Relaxed structures from a DFT study of the reaction Cl* + H* → HCl (ligand's removal by adsorbed hydrogen; following HCl → Cl* + H*) on bare Ir(111)

They can include metastable forms and reference structures, such as a clean host or a free molecule. Learned potentials proposed many of the starting structures, and made any amorphous part.

A slab (ClHIr64), relaxed in r2SCAN+rVV10 with the first 32 atoms held:
66
Lattice="10.8437 0 0 -5.4218 9.3909 0 0 0 22.5" pbc="T T F"
Ir 0 1.565 6
Ir 2.711 1.565 6
Ir 5.422 1.565 6
Ir 8.133 1.565 6
Ir -1.355 3.913 6
Ir 1.355 3.913 6
Ir 4.066 3.913 6
Ir 6.777 3.913 6
Ir -2.711 6.261 6
Ir 0 6.261 6
Ir 2.711 6.261 6
Ir 5.422 6.261 6
Ir -4.066 8.608 6
Ir -1.355 8.608 6
Ir 1.355 8.608 6
Ir 4.066 8.608 6
Ir 1.355 0.783 8.213
Ir 4.066 0.783 8.213
Ir 6.777 0.783 8.213
Ir 9.488 0.783 8.213
Ir 0 3.13 8.213
Ir 2.711 3.13 8.213
Ir 5.422 3.13 8.213
Ir 8.133 3.13 8.213
Ir -1.356 5.478 8.213
Ir 1.355 5.478 8.213
Ir 4.066 5.478 8.213
Ir 6.777 5.478 8.213
Ir -2.711 7.826 8.213
Ir 0 7.826 8.213
Ir 2.711 7.826 8.213
Ir 5.422 7.826 8.213
Ir 0.001 0.003 10.389
Ir 2.706 0.002 10.387
Ir 5.418 0.001 10.388
Ir 8.132 0.002 10.387
Ir -1.354 2.346 10.388
Ir 4.06 2.346 10.387
Ir 6.774 2.35 10.386
Ir 1.352 2.371 10.429
Ir 0 4.696 10.39
Ir 2.709 4.696 10.389
Ir 5.421 4.696 10.386
Ir 8.129 4.696 10.388
Ir -1.338 7.033 10.423
Ir 1.353 7.043 10.388
Ir 4.042 7.034 10.424
Ir -4.07 7.051 10.384
Ir -0.037 1.571 12.593
Ir 2.749 1.571 12.592
Ir 5.425 1.565 12.566
Ir 8.131 1.564 12.567
Ir -1.389 3.896 12.56
Ir 1.357 3.885 12.59
Ir 4.101 3.896 12.561
Ir 6.778 3.913 12.566
Ir -2.723 6.26 12.565
Ir -0.042 6.283 12.591
Ir 2.754 6.283 12.594
Ir 5.436 6.258 12.564
Ir -4.065 8.573 12.591
Ir -1.347 8.61 12.568
Ir 1.355 8.645 12.56
Ir 4.059 8.611 12.567
H 1.364 0.772 13.596
Cl 1.356 5.476 14.487

A slab (ClHIr64), relaxed in r2SCAN+rVV10 with the first 32 atoms held:
66
Lattice="10.8437 0 0 -5.4218 9.3909 0 0 0 22.5" pbc="T T F"
Ir 0 1.565 6
Ir 2.711 1.565 6
Ir 5.422 1.565 6
Ir 8.133 1.565 6
Ir -1.355 3.913 6
Ir 1.355 3.913 6
Ir 4.066 3.913 6
Ir 6.777 3.913 6
Ir -2.711 6.261 6
Ir 0 6.261 6
Ir 2.711 6.261 6
Ir 5.422 6.261 6
Ir -4.066 8.608 6
Ir -1.355 8.608 6
Ir 1.355 8.608 6
Ir 4.066 8.608 6
Ir 1.355 0.783 8.213
Ir 4.066 0.783 8.213
Ir 6.777 0.783 8.213
Ir 9.488 0.783 8.213
Ir 0 3.13 8.213
Ir 2.711 3.13 8.213
Ir 5.422 3.13 8.213
Ir 8.133 3.13 8.213
Ir -1.356 5.478 8.213
Ir 1.355 5.478 8.213
Ir 4.066 5.478 8.213
Ir 6.777 5.478 8.213
Ir -2.711 7.826 8.213
Ir 0 7.826 8.213
Ir 2.711 7.826 8.213
Ir 5.422 7.826 8.213
Ir -0.002 0.01 10.395
Ir 2.704 0.005 10.385
Ir 5.42 0.002 10.389
Ir 8.134 0.005 10.388
Ir -1.35 2.345 10.399
Ir 4.058 2.348 10.39
Ir 6.781 2.348 10.392
Ir 1.344 2.369 10.435
Ir -2.709 4.691 10.392
Ir -0.001 4.692 10.391
Ir 2.704 4.692 10.394
Ir 5.421 4.696 10.387
Ir -1.337 7.032 10.422
Ir 1.353 7.042 10.391
Ir 4.042 7.039 10.429
Ir -4.072 7.052 10.387
Ir 2.728 1.552 12.567
Ir 5.42 1.566 12.568
Ir 8.124 1.564 12.567
Ir -1.391 3.906 12.561
Ir 1.364 3.88 12.591
Ir 4.101 3.896 12.562
Ir 6.777 3.915 12.569
Ir -2.726 6.263 12.566
Ir -0.043 6.286 12.59
Ir 2.754 6.284 12.596
Ir 5.437 6.259 12.567
Ir -4.059 8.6 12.563
Ir -1.362 8.618 12.566
Ir 1.353 8.644 12.561
Ir 4.067 8.611 12.567
Ir -0.006 1.552 12.653
H 0.007 1.557 14.24
Cl 1.361 5.477 14.488

A slab (ClHIr64), relaxed in r2SCAN+rVV10 with the first 32 atoms held:
66
Lattice="10.8437 0 0 -5.4218 9.3909 0 0 0 22.5" pbc="T T F"
Ir 0 1.565 6
Ir 2.711 1.565 6
Ir 5.422 1.565 6
Ir 8.133 1.565 6
Ir -1.355 3.913 6
Ir 1.355 3.913 6
Ir 4.066 3.913 6
Ir 6.777 3.913 6
Ir -2.711 6.261 6
Ir 0 6.261 6
Ir 2.711 6.261 6
Ir 5.422 6.261 6
Ir -4.066 8.608 6
Ir -1.355 8.608 6
Ir 1.355 8.608 6
Ir 4.066 8.608 6
Ir 1.355 0.783 8.213
Ir 4.066 0.783 8.213
Ir 6.777 0.783 8.213
Ir 9.488 0.783 8.213
Ir 0 3.13 8.213
Ir 2.711 3.13 8.213
Ir 5.422 3.13 8.213
Ir 8.133 3.13 8.213
Ir -1.356 5.478 8.213
Ir 1.355 5.478 8.213
Ir 4.066 5.478 8.213
Ir 6.777 5.478 8.213
Ir -2.711 7.826 8.213
Ir 0 7.826 8.213
Ir 2.711 7.826 8.213
Ir 5.422 7.826 8.213
Ir -0.002 0.004 10.382
Ir 2.707 0.003 10.383
Ir 5.42 0.001 10.385
Ir 8.131 0.003 10.387
Ir -1.357 2.349 10.393
Ir 4.063 2.348 10.386
Ir 6.777 2.349 10.388
Ir 1.349 2.377 10.432
Ir -2.71 4.694 10.385
Ir -0.003 4.696 10.394
Ir 2.705 4.694 10.391
Ir 5.421 4.695 10.386
Ir -1.336 7.031 10.424
Ir 1.353 7.042 10.39
Ir 4.042 7.031 10.421
Ir 6.775 7.044 10.384
Ir -0.005 1.517 12.597
Ir 2.735 1.542 12.569
Ir 5.421 1.565 12.567
Ir 8.118 1.556 12.568
Ir -1.412 3.91 12.587
Ir 1.394 3.879 12.616
Ir 4.101 3.894 12.56
Ir 6.776 3.915 12.566
Ir -2.723 6.261 12.565
Ir -0.038 6.299 12.596
Ir 2.757 6.289 12.593
Ir 5.439 6.26 12.564
Ir -4.063 8.606 12.562
Ir -1.365 8.617 12.566
Ir 1.354 8.645 12.558
Ir 4.074 8.615 12.563
H -0.066 3.051 13.59
Cl 1.398 5.566 14.504

A slab (ClHIr64), relaxed in r2SCAN+rVV10 with the first 32 atoms held:
66
Lattice="10.8437 0 0 -5.4218 9.3909 0 0 0 22.5" pbc="T T F"
Ir 0 1.565 6
Ir 2.711 1.565 6
Ir 5.422 1.565 6
Ir 8.133 1.565 6
Ir -1.356 3.913 6
Ir 1.356 3.913 6
Ir 4.066 3.913 6
Ir 6.777 3.913 6
Ir -2.711 6.261 6
Ir 0 6.261 6
Ir 2.711 6.261 6
Ir 5.422 6.261 6
Ir -4.066 8.608 6
Ir -1.356 8.608 6
Ir 1.356 8.608 6
Ir 4.066 8.608 6
Ir 1.356 0.783 8.214
Ir 4.066 0.783 8.214
Ir 6.777 0.783 8.214
Ir 9.488 0.783 8.214
Ir 0 3.13 8.214
Ir 2.711 3.13 8.214
Ir 5.422 3.13 8.214
Ir 8.133 3.13 8.214
Ir -1.356 5.478 8.214
Ir 1.356 5.478 8.214
Ir 4.066 5.478 8.214
Ir 6.777 5.478 8.214
Ir -2.711 7.826 8.214
Ir 0 7.826 8.214
Ir 2.711 7.826 8.214
Ir 5.422 7.826 8.214
Ir 0.001 0.006 10.393
Ir 2.708 0.004 10.392
Ir 5.419 0.001 10.387
Ir 8.131 0.001 10.389
Ir -1.333 2.339 10.424
Ir 4.036 2.338 10.424
Ir 6.773 2.349 10.384
Ir 1.354 2.357 10.406
Ir -2.707 4.695 10.389
Ir 0.004 4.694 10.397
Ir 2.703 4.696 10.396
Ir 5.413 4.694 10.39
Ir -1.352 7.04 10.391
Ir 1.352 7.04 10.389
Ir 4.059 7.041 10.392
Ir -4.07 7.071 10.423
Ir -0.047 1.583 12.593
Ir 2.757 1.582 12.595
Ir 5.437 1.565 12.566
Ir 8.117 1.567 12.566
Ir -1.376 3.922 12.567
Ir 1.356 3.944 12.642
Ir 4.085 3.923 12.567
Ir 6.778 3.912 12.564
Ir -2.706 6.248 12.567
Ir 5.419 6.249 12.568
Ir -0.003 6.269 12.566
Ir 2.716 6.27 12.567
Ir -4.065 8.557 12.596
Ir -1.323 8.59 12.562
Ir 1.355 8.612 12.567
Ir 4.035 8.591 12.561
H 1.357 3.954 14.228
Cl 1.36 0.753 14.484
